Relaxed structures from a DFT study of interstitial Be in Si (Fd-3m)

They can include metastable forms and reference structures, such as a clean host or a free molecule. Learned potentials proposed many of the starting structures, and made any amorphous part.

A periodic cell (BeSi216, charge +1, net moment 1 μB), relaxed in HSE06:
217
Lattice="16.3327 0 0 0 0 16.3327 0 -16.3327 0" pbc="T T T"
Si 0.681 -15.649 0.68
Si 6.125 -15.646 0.682
Si 11.574 -15.646 0.683
Si 3.404 -12.926 0.679
Si 8.845 -12.929 0.679
Si 14.295 -12.929 0.68
Si 0.684 -10.207 0.679
Si 6.102 -10.201 0.686
Si 11.578 -10.215 0.676
Si 3.41 -7.509 0.685
Si 8.881 -7.488 0.715
Si 14.297 -7.485 0.682
Si 0.682 -4.766 0.679
Si 11.589 -4.75 0.694
Si 6.122 -4.729 0.716
Si 3.396 -2.033 0.676
Si 8.86 -2.022 0.694
Si 14.298 -2.037 0.683
Si 4.762 -14.288 2.041
Si 10.208 -14.287 2.042
Si 15.652 -14.291 2.041
Si 2.041 -11.57 2.04
Si 7.485 -11.564 2.033
Si 12.934 -11.574 2.043
Si 15.656 -8.849 2.041
Si 2.048 -6.126 2.033
Si 12.941 -6.125 2.047
Si 10.215 -3.396 2.048
Si 15.656 -3.402 2.042
Si 2.037 -0.677 2.043
Si 7.486 -0.67 2.047
Si 12.933 -0.678 2.043
Si 10.241 -8.877 2.075
Si 4.763 -8.848 2.061
Si 7.495 -6.115 2.073
Si 4.733 -3.369 2.075
Si 3.403 -15.651 3.401
Si 14.293 -15.65 3.404
Si 8.85 -15.646 3.407
Si 0.68 -12.931 3.401
Si 6.123 -12.925 3.4
Si 11.57 -12.93 3.404
Si 3.397 -10.214 3.411
Si 8.842 -10.215 3.411
Si 14.292 -10.208 3.401
Si 0.686 -7.488 3.399
Si 6.124 -7.487 3.417
Si 11.579 -7.478 3.413
Si 3.396 -4.768 3.411
Si 8.86 -4.75 3.422
Si 14.298 -4.761 3.407
Si 0.681 -2.041 3.404
Si 6.133 -2.031 3.413
Si 11.575 -2.036 3.408
Si 2.04 -14.292 4.761
Si 7.485 -14.286 4.764
Si 12.931 -14.291 4.764
Si 4.765 -11.57 4.767
Si 10.209 -11.574 4.768
Si 15.651 -11.571 4.761
Si 12.932 -8.851 4.766
Si 2.041 -8.846 4.767
Si 7.489 -8.847 4.771
Si 4.763 -6.122 4.771
Si 10.213 -6.125 4.774
Si 15.657 -6.126 4.764
Si 2.037 -3.402 4.768
Si 7.486 -3.397 4.774
Si 12.933 -3.402 4.767
Si 4.76 -0.678 4.766
Si 10.209 -0.678 4.767
Si 15.652 -0.68 4.764
Si 0.681 -15.653 6.124
Si 6.126 -15.654 6.123
Si 11.57 -15.65 6.126
Si 3.401 -12.934 6.122
Si 8.846 -12.929 6.128
Si 14.291 -12.93 6.124
Si 0.677 -10.21 6.122
Si 6.124 -10.208 6.128
Si 11.568 -10.208 6.126
Si 3.402 -7.487 6.128
Si 8.849 -7.485 6.131
Si 14.289 -7.485 6.122
Si 0.681 -4.765 6.128
Si 6.126 -4.762 6.131
Si 11.574 -4.761 6.131
Si 3.403 -2.043 6.126
Si 8.85 -2.037 6.131
Si 14.293 -2.04 6.126
Si 4.761 -14.299 7.478
Si 10.207 -14.291 7.486
Si 15.651 -14.292 7.485
Si 2.038 -11.573 7.48
Si 7.485 -11.569 7.488
Si 12.928 -11.571 7.485
Si 4.762 -8.849 7.488
Si 10.208 -8.849 7.489
Si 15.644 -8.849 7.478
Si 2.041 -6.126 7.488
Si 7.485 -6.126 7.489
Si 12.93 -6.126 7.491
Si 4.762 -3.403 7.489
Si 10.208 -3.402 7.49
Si 15.652 -3.403 7.486
Si 2.04 -0.683 7.485
Si 7.485 -0.681 7.491
Si 12.931 -0.68 7.486
Si 3.401 -15.655 8.843
Si 14.291 -15.653 8.847
Si 8.846 -15.649 8.847
Si 0.679 -12.932 8.845
Si 6.122 -12.942 8.835
Si 11.568 -12.931 8.846
Si 3.397 -10.214 8.841
Si 14.289 -10.21 8.843
Si 0.669 -7.488 8.835
Si 6.124 -7.486 8.849
Si 8.845 -4.766 8.848
Si 14.295 -4.765 8.848
Si 0.68 -2.043 8.846
Si 11.57 -2.041 8.847
Si 8.846 -10.207 8.851
Si 11.566 -7.488 8.852
Si 3.404 -4.765 8.851
Si 6.123 -2.045 8.852
Si 2.038 -14.297 10.204
Si 7.485 -14.289 10.208
Si 12.928 -14.292 10.206
Si 4.756 -11.59 10.187
Si 10.207 -11.57 10.207
Si 15.646 -11.573 10.204
Si 2.02 -8.854 10.187
Si 7.471 -8.858 10.212
Si 12.933 -8.846 10.207
Si 4.753 -6.14 10.212
Si 10.2 -6.126 10.214
Si 15.655 -6.126 10.208
Si 2.041 -3.404 10.207
Si 7.485 -3.411 10.214
Si 12.934 -3.402 10.203
Si 4.765 -0.678 10.207
Si 10.209 -0.677 10.203
Si 15.651 -0.683 10.206
Si 6.099 -10.23 11.547
Si 3.38 -7.512 11.547
Si 0.677 -15.655 11.567
Si 11.568 -15.651 11.569
Si 6.124 -15.649 11.569
Si 3.397 -12.936 11.563
Si 8.846 -12.926 11.57
Si 14.289 -12.934 11.567
Si 0.674 -10.214 11.563
Si 11.578 -10.214 11.563
Si 8.852 -7.509 11.576
Si 14.295 -7.487 11.569
Si 0.685 -4.765 11.57
Si 6.102 -4.759 11.576
Si 11.578 -4.768 11.562
Si 3.397 -2.033 11.563
Si 8.842 -2.033 11.562
Si 14.292 -2.043 11.569
Si 4.762 -14.289 12.928
Si 10.208 -14.288 12.928
Si 15.644 -14.299 12.928
Si 2.02 -11.59 12.923
Si 7.471 -11.565 12.919
Si 12.933 -11.57 12.931
Si 4.718 -8.893 12.884
Si 10.227 -8.848 12.929
Si 15.655 -8.849 12.928
Si 2.046 -6.14 12.919
Si 7.469 -6.142 12.918
Si 12.938 -6.122 12.93
Si 4.763 -3.383 12.929
Si 10.241 -3.369 12.899
Si 15.656 -3.403 12.928
Si 2.041 -0.678 12.931
Si 7.489 -0.673 12.93
Si 12.932 -0.678 12.926
Be 5.952 -7.66 14.117
Si 14.289 -15.655 14.292
Si 3.402 -15.649 14.29
Si 8.849 -15.646 14.292
Si 0.669 -12.942 14.289
Si 6.124 -12.928 14.291
Si 11.566 -12.925 14.289
Si 3.38 -10.23 14.265
Si 8.852 -10.201 14.268
Si 14.295 -10.208 14.29
Si 0.683 -7.486 14.291
Si 11.584 -7.487 14.29
Si 3.41 -4.759 14.268
Si 14.297 -4.762 14.292
Si 8.882 -4.729 14.289
Si 0.686 -2.045 14.289
Si 6.124 -2.027 14.29
Si 11.579 -2.031 14.299
Si 7.134 -6.479 15.299
Si 4.753 -11.565 15.637
Si 2.046 -8.858 15.637
Si 7.469 -8.86 15.635
Si 4.753 -6.142 15.635
Si 2.041 -14.289 15.651
Si 7.485 -14.288 15.651
Si 12.93 -14.286 15.651
Si 10.2 -11.564 15.651
Si 15.655 -11.569 15.651
Si 12.938 -8.847 15.655
Si 10.239 -6.115 15.661
Si 15.655 -6.126 15.651
Si 2.048 -3.411 15.651
Si 7.495 -3.372 15.662
Si 12.941 -3.397 15.652
Si 4.763 -0.673 15.655
Si 10.213 -0.67 15.652
Si 15.657 -0.681 15.651
